Relaxed structures from a DFT study of the reaction As-Se + H2O → As-OH + H-Se of one molecule with one As-Se bond in amorphous As2Se3

They can include metastable forms, forms that only their symmetry keeps from distorting, and reference structures, such as a clean host or a free molecule. Many lattices were held, and may come from another functional. Learned potentials proposed many of the starting structures, and made any amorphous part.

A cell of the film with the gas or its products, at a minimum along the reaction's path (42 As, 2 H, 1 O and 63 Se atoms), relaxed in r2SCAN+rVV10:
108
Lattice="14.4986 0.0658 0.3982 0.066 14.5726 -0.5141 0.3982 -0.5143 14.3585" pbc="T T T"
H 2.889 1.747 0.095
Se 8.065 3.387 0.339
Se 4.413 6.111 0.347
As 0.58 13.192 0.259
As 11.96 3.57 0.404
Se 8.604 13.561 0.618
H 2.6 0.284 0.71
Se 12.267 7.205 0.934
As 8.622 8.529 1.158
Se 2.586 3.67 1.253
Se 11.163 1.582 1.536
As 14.386 6.2 1.489
Se 14.389 11.067 1.466
Se 2.661 13.431 1.623
As 4.889 4.208 1.704
Se 10.001 10.37 1.782
Se 13.762 3.891 1.953
Se 3.66 10.22 2.23
As 7.174 12.65 2.309
As 9.042 2.388 2.365
As 9.799 4.755 2.805
Se 6.683 8.413 2.771
Se 11.543 13.002 3.005
Se 5.652 -0.011 3.133
As 3.314 7.972 3.083
Se 1.011 8.555 3.448
As 13.752 12.152 3.523
Se 7.566 5.125 3.608
As 2.159 3.657 3.7
Se 10.127 7.796 3.771
Se 14.412 6.548 3.876
As 5.428 10.334 3.854
Se 4.205 4.874 4.017
As 1.737 -0.131 4.143
Se 8.273 13.241 4.381
Se 3.283 1.687 4.55
As 8.016 7.365 4.585
Se 13.356 1.598 4.721
Se 12.884 10.309 4.797
Se 11.026 4.496 4.854
As 10.797 11.579 4.861
Se 3.077 13.019 5.083
As 11.02 2.132 5.171
Se 4.39 8.65 5.21
As 6.305 0.039 5.519
Se 7.149 2.297 5.555
As 1.229 12.064 6.249
Se 7.617 10.351 6.449
As 1.968 4.573 6.476
Se 11.225 13.342 6.486
As 13.863 2.079 7.019
Se 14.096 4.526 7.23
As 6.04 11.997 7.185
Se 2.537 6.756 7.265
Se 10.865 6.897 7.278
Se 11.534 2.291 7.575
Se 8.029 4.81 7.659
Se 14.079 8.619 7.739
Se 2.757 10.86 7.66
As 8.104 2.388 7.773
Se 7.728 13.652 7.817
Se 0.823 13.778 7.999
Se 10.757 10.173 8.094
Se 2.844 3.135 8.196
As 12.329 12.036 8.169
As 7.767 8.965 8.456
Se 4.056 -0.153 8.693
As 0.747 7.064 8.84
Se 5.351 8.766 8.844
As 10.068 5.273 8.873
As 11.993 8.273 8.923
As 2.665 12.774 9.216
Se 6.317 2.369 9.388
As 0.881 2.785 9.456
As 5.551 11.05 9.523
Se 11.634 13.586 9.872
As 6.143 0.041 9.988
Se 7.84 10.687 10.146
Se 1.943 8.56 10.319
Se 14.208 11.038 10.423
Se 9.172 6.884 10.486
Se 4.53 5.724 10.942
Se 2.073 1.352 11.021
Se 0.943 4.58 11.134
As 13.678 13.268 11.165
Se 8.911 3.605 11.436
Se 12.169 5.203 11.807
As 6.088 7.379 11.814
As 2.788 6.991 12.012
Se 8.659 0.024 12.236
As 4.027 14.055 12.173
As 9.864 5.605 12.416
Se 11.877 8.861 12.493
As 13.867 10.305 12.725
Se 5.324 1.664 12.791
As 1.107 2.747 12.759
Se 4.325 8.699 12.813
Se 2.241 11.946 12.766
Se 13.468 1.727 13.048
As 9.872 1.992 12.956
As 13.304 6.991 12.979
Se 5.772 12.799 13.173
Se 12.813 12.393 13.296
Se 6.915 6.17 13.823
Se 7.928 9.426 13.841
As 6.961 0.333 13.98
As 9.815 10.94 14.037
O 2.937 0.331 14.207

A cell of the film with the gas or its products, at a minimum along the reaction's path (42 As, 2 H, 1 O and 63 Se atoms), relaxed in r2SCAN+rVV10:
108
Lattice="14.4986 0.0658 0.3982 0.066 14.5726 -0.5141 0.3982 -0.5143 14.3585" pbc="T T T"
H 2.735 0.58 0.249
As 0.812 13.315 0.311
Se 8.323 3.291 0.394
As 12.122 3.535 0.441
Se 4.377 6.084 0.45
Se 8.525 13.618 0.661
Se 12.312 7.198 0.951
As 8.593 8.489 1.137
Se 2.772 3.19 1.339
Se 11.398 1.51 1.548
As 14.445 6.238 1.535
Se 2.929 13.649 1.521
As 4.995 4.065 1.615
Se 14.445 11.318 1.646
Se 9.903 10.36 1.855
Se 13.867 3.926 2.031
Se 3.777 10.126 2.121
As 6.908 12.852 2.253
As 9.289 2.292 2.417
Se 6.715 8.227 2.797
As 10.03 4.658 2.889
Se 11.335 13.107 3.022
As 3.224 8.004 3.143
Se 5.651 0.343 3.172
Se 7.749 5.041 3.539
Se 0.943 8.685 3.457
As 1.792 14.365 3.509
As 13.575 12.393 3.637
As 2.281 3.626 3.679
Se 10.231 7.788 3.817
As 5.539 10.24 3.751
Se 4.404 4.705 3.942
Se 14.402 6.648 3.911
Se 7.982 13.092 4.41
As 8.145 7.256 4.6
Se 13.469 1.564 4.785
Se 12.752 10.429 4.761
As 10.629 11.632 4.845
Se 3.004 1.635 4.926
Se 11.114 4.417 5.02
Se 2.975 12.855 4.958
Se 4.394 8.72 5.205
As 11.156 2.053 5.366
As 6.228 0.152 5.568
Se 7.359 2.262 5.606
As 1.111 11.945 6.13
As 2.097 4.735 6.418
Se 7.508 10.311 6.534
Se 11.007 13.355 6.534
As 14.106 2.191 7.026
Se 14.224 4.64 7.087
Se 2.51 6.962 7.176
As 5.89 11.94 7.221
Se 10.839 6.868 7.358
Se 11.793 2.292 7.721
Se 8.084 4.76 7.72
Se 2.615 10.845 7.651
Se 14.001 8.655 7.753
Se 0.592 13.75 7.763
As 8.156 2.349 7.885
Se 7.53 13.633 7.878
Se 10.632 10.127 8.091
As 12.143 12.032 8.182
Se 2.948 3.445 8.271
Se 3.864 -0.127 8.507
As 7.642 8.939 8.553
As 0.74 7.106 8.802
Se 5.224 8.749 8.918
As 10.096 5.234 8.961
As 11.937 8.295 8.97
As 2.425 12.866 9.06
Se 6.219 2.391 9.308
As 0.968 2.902 9.423
As 5.414 11.04 9.578
As 5.869 0.086 9.919
Se 11.401 13.482 9.96
Se 7.7 10.684 10.216
Se 1.893 8.569 10.355
Se 14.108 11.037 10.466
Se 9.154 6.804 10.585
Se 2.201 1.453 10.935
Se 4.468 5.668 10.945
Se 0.944 4.633 11.172
As 13.505 13.27 11.16
Se 8.976 3.496 11.497
Se 12.185 5.177 11.849
As 6.058 7.288 11.827
As 2.747 6.949 12.02
As 3.667 13.462 12.088
Se 8.477 0.015 12.22
As 9.879 5.511 12.492
Se 11.808 8.859 12.562
Se 5.554 2.168 12.806
As 1.293 2.785 12.76
As 13.786 10.308 12.766
As 9.954 1.805 12.926
Se 4.328 8.614 12.851
Se 2.337 11.576 12.919
As 13.29 7.004 12.989
Se 13.681 1.718 13.105
Se 5.722 12.851 13.186
H 4.281 1.635 13.338
Se 12.819 12.434 13.357
O 2.901 0.183 13.653
Se 6.853 6.065 13.834
Se 7.837 9.423 13.916
As 6.85 0.433 13.969
As 9.709 10.961 14.133

A cell of the film after the reaction (42 As, 2 H, 1 O and 63 Se atoms), relaxed in r2SCAN+rVV10:
108
Lattice="14.4986 0.0658 0.3982 0.066 14.5726 -0.5141 0.3982 -0.5143 14.3585" pbc="T T T"
H 2.831 0.649 0.181
As 0.856 13.362 0.295
Se 8.34 3.314 0.408
Se 4.351 6.048 0.445
As 12.135 3.548 0.477
Se 8.519 13.626 0.663
Se 12.295 7.212 0.966
As 8.589 8.482 1.136
Se 2.755 3.138 1.342
Se 2.97 13.682 1.498
Se 11.396 1.517 1.565
As 4.967 4.021 1.613
As 14.426 6.255 1.571
Se 14.473 11.369 1.64
Se 9.895 10.356 1.846
Se 13.84 3.955 2.108
Se 3.792 10.147 2.119
As 6.876 12.9 2.254
As 9.279 2.285 2.427
Se 6.708 8.217 2.789
As 10.021 4.643 2.933
Se 11.318 13.112 2.997
As 3.22 8.031 3.141
Se 5.65 0.409 3.173
As 1.741 14.374 3.437
Se 7.728 5.039 3.529
Se 0.946 8.731 3.458
As 13.556 12.403 3.63
As 2.244 3.637 3.662
As 5.558 10.241 3.747
Se 10.215 7.783 3.817
Se 4.377 4.687 3.933
Se 14.389 6.704 3.941
Se 7.96 13.13 4.408
As 8.127 7.25 4.598
Se 12.719 10.409 4.697
Se 13.425 1.551 4.821
As 10.612 11.631 4.817
Se 2.848 12.838 4.922
Se 2.89 1.634 4.95
Se 11.052 4.379 5.089
Se 4.399 8.734 5.202
As 11.117 2.012 5.436
As 6.198 0.177 5.574
Se 7.312 2.294 5.639
As 0.999 11.98 6.157
As 2.066 4.747 6.405
Se 7.488 10.32 6.532
Se 11.005 13.344 6.515
As 14.088 2.202 7.048
Se 14.192 4.654 7.084
Se 2.493 6.974 7.158
As 5.863 11.95 7.201
Se 10.804 6.875 7.354
Se 2.559 10.872 7.619
Se 13.977 8.659 7.739
Se 11.781 2.278 7.778
Se 8.016 4.795 7.764
Se 0.543 13.785 7.812
As 8.106 2.386 7.917
Se 7.495 13.655 7.858
Se 10.609 10.116 8.062
As 12.118 12.016 8.176
Se 2.918 3.463 8.263
Se 3.828 -0.125 8.48
As 7.606 8.951 8.555
As 0.727 7.116 8.786
Se 5.186 8.772 8.917
As 10.056 5.255 8.967
As 11.916 8.298 8.96
As 2.4 12.875 9.056
Se 6.165 2.4 9.341
As 0.938 2.906 9.411
As 5.385 11.065 9.564
As 5.824 0.084 9.902
Se 11.342 13.429 9.968
Se 7.667 10.704 10.209
Se 1.881 8.576 10.342
Se 14.1 11.049 10.474
Se 9.147 6.831 10.603
Se 2.184 1.473 10.928
Se 4.455 5.67 10.919
Se 0.911 4.645 11.149
As 13.459 13.276 11.153
Se 8.984 3.514 11.51
As 6.033 7.286 11.837
Se 12.176 5.187 11.864
As 2.725 6.94 11.997
As 3.719 13.47 12.055
Se 8.454 0.045 12.194
As 9.876 5.536 12.507
H 6.519 2.888 12.614
Se 11.813 8.867 12.563
As 1.321 2.823 12.755
As 13.785 10.324 12.776
As 9.948 1.807 12.934
Se 5.33 2.052 12.915
Se 4.297 8.595 12.866
Se 2.342 11.615 12.888
As 13.288 7.011 13.008
Se 13.723 1.723 13.169
Se 5.751 12.845 13.197
Se 12.811 12.446 13.366
O 3.008 0.231 13.583
Se 6.826 6.037 13.829
Se 7.82 9.416 13.918
As 6.849 0.419 13.975
As 9.688 10.96 14.13

A cell of the film after the gas was taken out (42 As and 63 Se atoms), relaxed in r2SCAN+rVV10:
105
Lattice="14.4986 0.0658 0.3982 0.066 14.5726 -0.5141 0.3982 -0.5143 14.3585" pbc="T T T"
Se 4.444 5.509 0.151
As 11.843 3.48 0.399
Se 7.743 3.244 0.546
Se 8.552 13.596 0.502
As 0.967 13.871 0.474
Se 12.481 7.061 0.845
As 0.059 5.864 0.927
Se 3.242 14.087 1.233
As 8.853 8.559 1.312
Se 0.348 11.647 1.311
Se 2.684 3.295 1.511
Se 11.004 1.56 1.593
Se 13.802 3.641 1.783
Se 3.969 10.292 1.823
Se 10.138 10.499 1.782
As 4.92 4.112 2.02
As 7.054 12.859 2.228
As 8.949 2.388 2.514
As 3.507 8.023 2.625
As 9.765 4.747 2.835
Se 1.158 8.546 2.766
Se 6.882 8.462 2.84
Se 11.576 13.183 3.113
Se 5.931 0.41 3.165
Se 0.165 6.471 3.266
As 5.475 10.439 3.679
As 13.857 12.576 3.741
Se 7.629 5.187 3.848
Se 10.259 7.837 3.774
As 2.197 -0.071 3.892
As 2.162 3.693 3.87
Se 4.06 5.162 4.117
Se 8.268 13.092 4.311
Se 3.602 12.974 4.646
Se 11.228 4.485 4.728
As 8.168 7.452 4.699
Se 13.13 10.525 4.764
Se 3.339 1.796 4.893
Se 4.308 8.706 4.867
As 10.936 11.603 4.864
Se 13.598 1.636 5.077
As 11.19 2.126 5.193
As 1.689 11.734 5.449
As 6.518 0.11 5.578
Se 7.627 2.238 5.721
Se 7.613 10.386 6.439
Se 11.152 13.325 6.58
As 1.965 4.444 6.901
Se 2.39 6.79 6.885
Se 0.721 13.419 6.942
As 5.988 11.963 7.154
Se 2.887 10.72 7.285
As 13.769 2.187 7.414
Se 14.069 4.597 7.398
Se 10.94 6.802 7.359
Se 11.38 2.37 7.638
Se 14.056 8.784 7.708
Se 8.054 4.861 7.754
Se 7.559 13.719 7.885
Se 10.714 10.081 8.008
As 8.067 2.464 8.092
Se 3.79 -0.08 8.275
As 12.163 12.009 8.313
As 7.772 8.938 8.421
As 2.352 12.752 8.603
As 0.831 7.216 8.678
Se 5.372 8.683 8.787
As 12.031 8.293 8.936
As 10.05 5.312 9.021
Se 5.908 2.478 9.143
Se 2.65 4.062 9.221
As 5.497 10.967 9.477
As 5.717 0.15 9.754
Se 2.174 8.671 10.061
Se 7.789 10.654 10.108
Se 11.203 13.306 10.11
As 0.721 3.097 10.196
Se 9.139 6.974 10.597
Se 14.103 11.021 10.562
Se 1.549 0.879 10.829
Se 4.81 5.796 10.937
As 13.323 13.22 11.313
Se 8.751 3.708 11.586
As 2.781 6.91 11.639
As 4.052 13.577 11.626
Se 12.128 5.177 11.735
Se 8.248 0.232 12.144
As 6.055 7.517 12.118
Se 1.292 3.888 12.406
As 9.861 5.66 12.491
Se 11.921 8.805 12.575
Se 1.939 12.721 12.574
Se 5.881 12.457 12.75
Se 13.025 1.524 12.944
As 13.375 6.899 12.871
As 13.878 10.261 12.857
Se 4.574 1.175 12.965
Se 3.991 8.489 13.001
As 0.888 1.569 13.072
As 9.557 2.022 13.096
Se 12.844 12.339 13.532
As 6.597 0.09 13.943
Se 6.856 6.173 13.996
Se 7.933 9.416 14.009
As 9.797 10.934 14.007

A cell of the film with the gas or its products, at a minimum along the reaction's path (42 As, 2 H, 1 O and 63 Se atoms), relaxed in r2SCAN+rVV10:
108
Lattice="14.4986 0.0658 0.3982 0.066 14.5726 -0.5141 0.3982 -0.5143 14.3585" pbc="T T T"
Se 7.585 10.046 -0.026
Se 4.349 5.648 0.18
As 11.913 3.451 0.345
As 0.925 13.785 0.357
H 8.635 7.784 0.5
Se 7.953 3.388 0.577
Se 8.696 13.582 0.602
Se 12.492 6.943 0.737
Se 0.321 11.516 1.142
Se 3.148 14.086 1.198
Se 11.014 1.445 1.318
O 9.197 7.658 1.298
Se 10.909 10.506 1.335
As 14.55 5.842 1.367
Se 2.763 3.278 1.537
Se 4.126 10.073 1.72
H 8.795 6.922 1.833
Se 13.764 3.571 1.881
As 4.968 4.175 1.953
As 6.995 12.906 2.163
As 8.988 9.533 2.309
As 9.106 2.312 2.48
Se 0.73 8.661 2.523
As 3.072 8.11 2.68
Se 5.869 0.487 3.034
As 10.235 4.457 3.127
Se 11.954 13.61 3.087
Se 6.538 8.107 3.24
Se 7.991 5.355 3.526
Se 14.521 6.6 3.668
As 14.049 12.485 3.665
As 5.35 10.202 3.804
As 2.081 -0.088 3.85
As 2.251 3.711 3.883
Se 4.21 5.076 4.134
Se 10.209 8.372 4.134
Se 8.119 13.17 4.3
As 10.872 11.925 4.489
Se 3.476 12.927 4.578
Se 12.94 10.643 4.75
Se 3.239 1.724 4.93
As 8.155 7.384 4.921
Se 3.564 9.035 4.927
Se 11.131 3.952 5.283
As 6.34 0.24 5.454
Se 7.39 2.39 5.557
As 1.659 11.689 5.584
Se 13.556 1.11 5.685
As 11.186 1.561 5.891
Se 7.617 10.42 6.391
Se 10.672 13.213 6.579
Se 2.564 6.656 6.898
As 2.153 4.309 7.023
As 6.024 12.039 7.119
Se 0.746 13.447 7.1
Se 11.012 6.704 7.238
Se 14.254 4.489 7.33
Se 2.974 10.823 7.404
Se 14.172 8.649 7.48
Se 7.934 4.978 7.705
As 13.937 2.148 7.85
Se 10.801 9.954 7.753
Se 7.569 13.855 7.802
As 8.041 2.57 7.884
As 12.091 11.975 8.081
Se 11.559 2.255 8.218
Se 3.811 0.015 8.258
As 7.835 9.015 8.392
As 0.887 7.135 8.567
As 12.147 8.233 8.742
As 2.437 12.861 8.704
As 9.973 5.34 8.939
Se 5.443 8.811 8.862
Se 6.008 2.571 9.155
Se 2.708 4.143 9.4
As 5.646 11.111 9.479
As 5.746 0.234 9.709
Se 2.145 8.652 9.974
Se 7.964 10.771 10.028
Se 11.109 12.986 10.043
As 0.799 3.109 10.339
Se 14.28 11.051 10.302
Se 9.198 7.079 10.482
Se 1.692 0.906 10.929
Se 4.876 5.962 10.962
As 13.321 13.168 11.051
Se 8.652 3.852 11.612
Se 12.11 5.115 11.63
As 2.769 6.953 11.607
As 4.24 13.639 11.675
Se 8.397 0.328 12.158
As 6.004 7.732 12.184
Se 12.18 8.726 12.308
As 9.892 5.77 12.394
Se 2.084 12.723 12.493
Se 1.388 3.886 12.557
As 14.107 10.21 12.569
As 13.482 6.751 12.771
Se 6.058 12.534 12.842
Se 13.173 1.511 12.918
Se 3.864 8.645 12.935
As 9.661 2.185 13.033
Se 4.726 1.234 13.053
As 0.993 1.545 13.166
Se 12.998 12.256 13.279
As 9.836 10.92 13.919
As 6.788 0.169 13.982
Se 6.71 6.416 14.093

A cell of the film with the gas or its products, at a minimum along the reaction's path (42 As, 2 H, 1 O and 63 Se atoms), relaxed in r2SCAN+rVV10:
108
Lattice="14.4986 0.0658 0.3982 0.066 14.5726 -0.5141 0.3982 -0.5143 14.3585" pbc="T T T"
Se 8.037 9.71 0.054
Se 4.283 5.581 0.178
As 0.925 13.814 0.285
As 11.794 3.534 0.373
Se 8.688 13.498 0.466
Se 12.636 7.144 0.645
Se 7.627 3.225 0.682
O 9.499 5.822 0.693
As 0.071 5.796 0.945
H 8.573 5.834 0.987
H 9.918 6.592 1.119
Se 0.308 11.562 1.103
Se 3.139 14.085 1.158
Se 11.08 10.719 1.262
Se 10.903 1.533 1.379
Se 2.572 3.301 1.512
Se 4.03 10.26 1.773
Se 13.658 3.657 1.918
As 4.797 4.124 1.988
As 7.095 12.839 2.166
As 8.968 10.001 2.291
As 8.953 2.275 2.554
As 3.178 8.164 2.649
Se 0.827 8.688 2.557
Se 5.84 0.37 2.97
Se 6.615 8.375 3.007
Se 12.022 13.725 3.146
As 10.004 4.431 3.296
Se 10.13 8.153 3.318
Se 14.51 6.648 3.636
As 14.1 12.507 3.646
As 2.045 -0.061 3.788
Se 7.772 5.29 3.752
As 5.331 10.319 3.826
As 2.082 3.711 3.865
Se 3.992 5.149 4.104
Se 8.245 13.308 4.248
As 10.928 11.971 4.447
As 8.186 7.505 4.642
Se 3.405 12.991 4.6
Se 12.966 10.656 4.694
Se 3.202 1.764 4.844
Se 3.693 8.955 4.942
As 6.307 0.192 5.399
Se 10.901 3.797 5.445
Se 7.105 2.445 5.488
As 1.598 11.757 5.611
Se 13.546 1.088 5.751
As 11.167 1.413 6.045
Se 7.563 10.474 6.265
Se 10.67 13.139 6.589
Se 2.592 6.632 6.964
As 2.15 4.287 7.079
Se 11.037 6.623 7.054
As 6.023 12.104 7.067
Se 0.735 13.471 7.183
Se 14.249 4.492 7.348
Se 2.988 10.856 7.36
Se 14.183 8.624 7.455
Se 10.797 9.867 7.599
As 7.963 2.64 7.742
Se 7.799 5.047 7.667
Se 7.582 13.901 7.77
As 13.964 2.148 7.908
As 12.096 11.856 8.044
As 7.798 8.994 8.211
Se 3.823 0.062 8.26
Se 11.608 2.161 8.35
As 0.877 7.14 8.583
As 12.106 8.135 8.616
As 2.496 12.876 8.718
As 9.916 5.324 8.778
Se 5.426 8.82 8.751
Se 6.052 2.614 9.195
As 5.673 11.101 9.412
Se 2.666 4.11 9.462
As 5.772 0.272 9.695
Se 8.001 10.718 9.883
Se 2.129 8.67 9.995
Se 11.076 12.793 10.015
Se 9.235 7.129 10.251
Se 14.376 11.134 10.268
As 0.722 3.102 10.357
Se 1.589 0.901 10.984
Se 4.861 6.003 10.993
As 13.278 13.195 10.976
Se 12.056 5.154 11.636
As 2.718 6.934 11.611
As 4.292 13.636 11.64
Se 8.619 4.022 11.664
Se 8.467 0.467 12.166
Se 12.251 8.773 12.153
As 9.877 6 12.308
As 5.927 7.721 12.324
As 14.162 10.256 12.512
Se 2.13 12.703 12.456
Se 1.303 3.894 12.58
As 13.531 6.782 12.642
Se 6.153 12.467 12.652
Se 13.038 1.554 12.963
Se 4.774 1.184 13.11
Se 3.764 8.571 13.054
As 0.861 1.571 13.203
As 9.531 2.387 13.171
Se 13.032 12.302 13.222
As 10.058 10.895 13.815
As 6.854 0.076 13.966
Se 6.662 6.341 14.167

A cell of the film with the gas or its products, at a minimum along the reaction's path (42 As, 2 H, 1 O and 63 Se atoms), relaxed in r2SCAN+rVV10:
108
Lattice="14.4986 0.0658 0.3982 0.066 14.5726 -0.5141 0.3982 -0.5143 14.3585" pbc="T T T"
Se 4.389 5.587 0.215
As 11.909 3.455 0.361
As 0.982 13.806 0.392
Se 7.951 3.384 0.603
Se 8.717 13.589 0.687
Se 12.426 6.93 0.794
O 9.232 7.809 1.114
Se 0.365 11.544 1.179
Se 3.218 14.073 1.206
Se 11.028 1.456 1.363
As 14.522 5.867 1.37
Se 10.944 10.499 1.408
Se 2.752 3.259 1.557
H 8.838 7.033 1.556
Se 4.149 10.118 1.715
Se 13.765 3.588 1.888
As 4.969 4.125 2.003
As 9.008 9.255 2.18
As 7.016 12.862 2.244
As 9.115 2.33 2.508
Se 0.732 8.68 2.485
As 3.078 8.134 2.622
Se 5.913 0.433 3.108
Se 11.991 13.615 3.114
As 10.181 4.501 3.152
Se 6.49 7.989 3.243
Se 7.929 5.224 3.699
Se 14.56 6.619 3.673
As 14.078 12.49 3.712
As 5.39 10.13 3.8
As 2.137 -0.103 3.857
As 2.243 3.686 3.903
Se 4.177 5.086 4.148
Se 10.146 8.329 4.145
Se 8.128 13.081 4.378
As 10.898 11.907 4.482
Se 3.516 12.903 4.587
Se 12.965 10.632 4.761
Se 3.276 1.714 4.94
As 8.088 7.339 4.942
Se 3.549 9.021 4.892
Se 11.205 3.97 5.252
As 6.382 0.175 5.55
Se 7.47 2.303 5.63
As 1.684 11.671 5.569
Se 13.588 1.125 5.709
As 11.214 1.591 5.873
Se 7.587 10.357 6.416
Se 10.697 13.205 6.583
Se 2.542 6.662 6.91
As 2.124 4.316 7.02
As 6.002 11.979 7.149
Se 0.754 13.429 7.082
Se 10.97 6.71 7.268
Se 14.226 4.495 7.389
Se 2.967 10.787 7.407
Se 14.153 8.652 7.512
Se 7.972 4.917 7.753
Se 10.784 9.959 7.793
Se 7.568 13.789 7.825
As 13.928 2.142 7.884
As 8.079 2.513 7.968
As 12.094 11.968 8.104
Se 11.548 2.242 8.226
Se 3.813 -0.018 8.273
As 7.804 8.949 8.413
As 0.874 7.138 8.588
As 2.426 12.826 8.701
As 12.124 8.228 8.769
Se 5.416 8.756 8.889
As 9.999 5.326 8.989
Se 6.015 2.522 9.186
Se 2.737 4.087 9.38
As 5.626 11.055 9.51
As 5.745 0.184 9.726
Se 2.142 8.637 10.01
Se 7.943 10.711 10.04
Se 11.121 12.998 10.069
Se 14.275 11.048 10.335
As 0.815 3.108 10.35
Se 9.182 7.049 10.541
Se 1.679 0.893 10.938
Se 4.847 5.906 10.996
As 13.333 13.179 11.073
Se 8.669 3.825 11.634
As 2.706 6.866 11.588
As 4.195 13.67 11.639
Se 12.118 5.132 11.667
Se 8.383 0.308 12.198
As 5.91 7.664 12.273
Se 12.169 8.748 12.307
As 9.891 5.74 12.458
Se 2.074 12.732 12.51
Se 1.398 3.87 12.575
As 14.105 10.212 12.602
As 13.449 6.775 12.842
Se 6.033 12.563 12.759
Se 13.161 1.513 12.928
Se 4.699 1.264 13.024
As 9.656 2.162 13.068
Se 3.745 8.47 13.065
As 0.983 1.534 13.177
H 8.766 8.76 13.207
Se 13.057 12.291 13.325
As 6.728 0.187 13.977
Se 8.018 9.774 13.979
As 10.068 11.09 14
Se 6.735 6.378 14.145

A cell of the film after the reaction (42 As, 2 H, 1 O and 63 Se atoms), relaxed in r2SCAN+rVV10:
108
Lattice="14.4986 0.0658 0.3982 0.066 14.5726 -0.5141 0.3982 -0.5143 14.3585" pbc="T T T"
Se 4.375 5.592 0.28
As 11.895 3.504 0.357
As 0.966 13.802 0.405
Se 7.903 3.455 0.586
Se 8.742 13.61 0.685
Se 12.583 7.032 0.756
As 0.096 5.779 1.006
O 9.26 7.579 1.074
Se 0.351 11.532 1.169
Se 3.193 14.075 1.24
H 10.095 7.13 1.304
Se 10.984 1.517 1.355
Se 10.866 10.519 1.398
Se 2.721 3.268 1.602
Se 4.103 10.08 1.729
Se 13.754 3.596 1.885
As 9.025 9.066 2.045
As 4.948 4.116 2.055
As 7.023 12.869 2.203
As 9.049 2.368 2.476
Se 0.725 8.671 2.558
As 3.062 8.116 2.701
Se 5.905 0.429 3.118
As 10.055 4.553 3.141
Se 11.985 13.62 3.086
Se 6.429 7.933 3.252
Se 14.52 6.607 3.703
As 14.062 12.484 3.693
As 5.397 10.107 3.787
As 2.122 -0.1 3.896
Se 7.848 5.139 3.91
As 2.228 3.67 3.958
Se 10.085 8.323 4.084
Se 4.155 5.077 4.204
Se 8.111 13.052 4.361
As 10.878 11.937 4.472
Se 3.505 12.89 4.602
Se 12.934 10.633 4.737
As 8.02 7.347 4.947
Se 3.563 9.049 4.947
Se 3.297 1.708 4.96
Se 11.343 4.006 5.082
As 6.385 0.147 5.554
As 1.678 11.663 5.596
Se 13.565 1.152 5.741
Se 7.519 2.254 5.66
As 11.193 1.671 5.805
Se 7.532 10.367 6.409
Se 10.683 13.239 6.564
Se 2.497 6.651 6.895
As 2.048 4.311 7.039
Se 0.741 13.443 7.094
Se 10.985 6.714 7.24
As 5.965 12 7.166
Se 14.15 4.502 7.483
Se 14.146 8.696 7.508
Se 2.952 10.805 7.452
Se 8.004 4.905 7.752
Se 10.761 9.981 7.755
Se 7.548 13.798 7.838
As 13.831 2.141 7.936
As 8.075 2.502 8.012
As 12.081 11.989 8.072
Se 11.441 2.266 8.19
Se 3.798 -0.004 8.286
As 7.794 8.961 8.396
As 0.855 7.174 8.586
As 12.104 8.257 8.743
As 2.403 12.855 8.728
Se 5.421 8.769 8.941
As 10.021 5.35 8.989
Se 5.984 2.544 9.176
Se 2.73 4.095 9.381
As 5.625 11.074 9.528
As 5.728 0.21 9.739
Se 2.135 8.647 10.023
Se 7.98 10.77 9.978
Se 11.121 13.021 10.041
Se 14.281 11.079 10.324
As 0.816 3.128 10.382
Se 9.202 7.104 10.504
Se 1.678 0.914 10.966
Se 4.829 5.926 11.05
As 13.329 13.201 11.062
Se 8.652 3.899 11.618
As 2.653 6.828 11.572
Se 12.103 5.149 11.671
As 4.217 13.703 11.684
Se 8.387 0.368 12.195
Se 12.189 8.766 12.3
As 9.876 5.819 12.442
As 5.808 7.688 12.394
H 8.087 9.907 12.381
Se 2.089 12.75 12.527
Se 1.414 3.881 12.606
As 14.118 10.241 12.593
As 13.491 6.793 12.76
Se 6.042 12.598 12.828
Se 13.144 1.552 12.934
Se 4.714 1.295 13.073
As 9.632 2.242 13.062
As 0.965 1.551 13.204
Se 3.598 8.371 13.179
Se 13.041 12.305 13.306
Se 8.014 9.688 13.856
As 6.761 0.23 14.003
As 10.015 11.065 13.97
Se 6.718 6.385 14.199
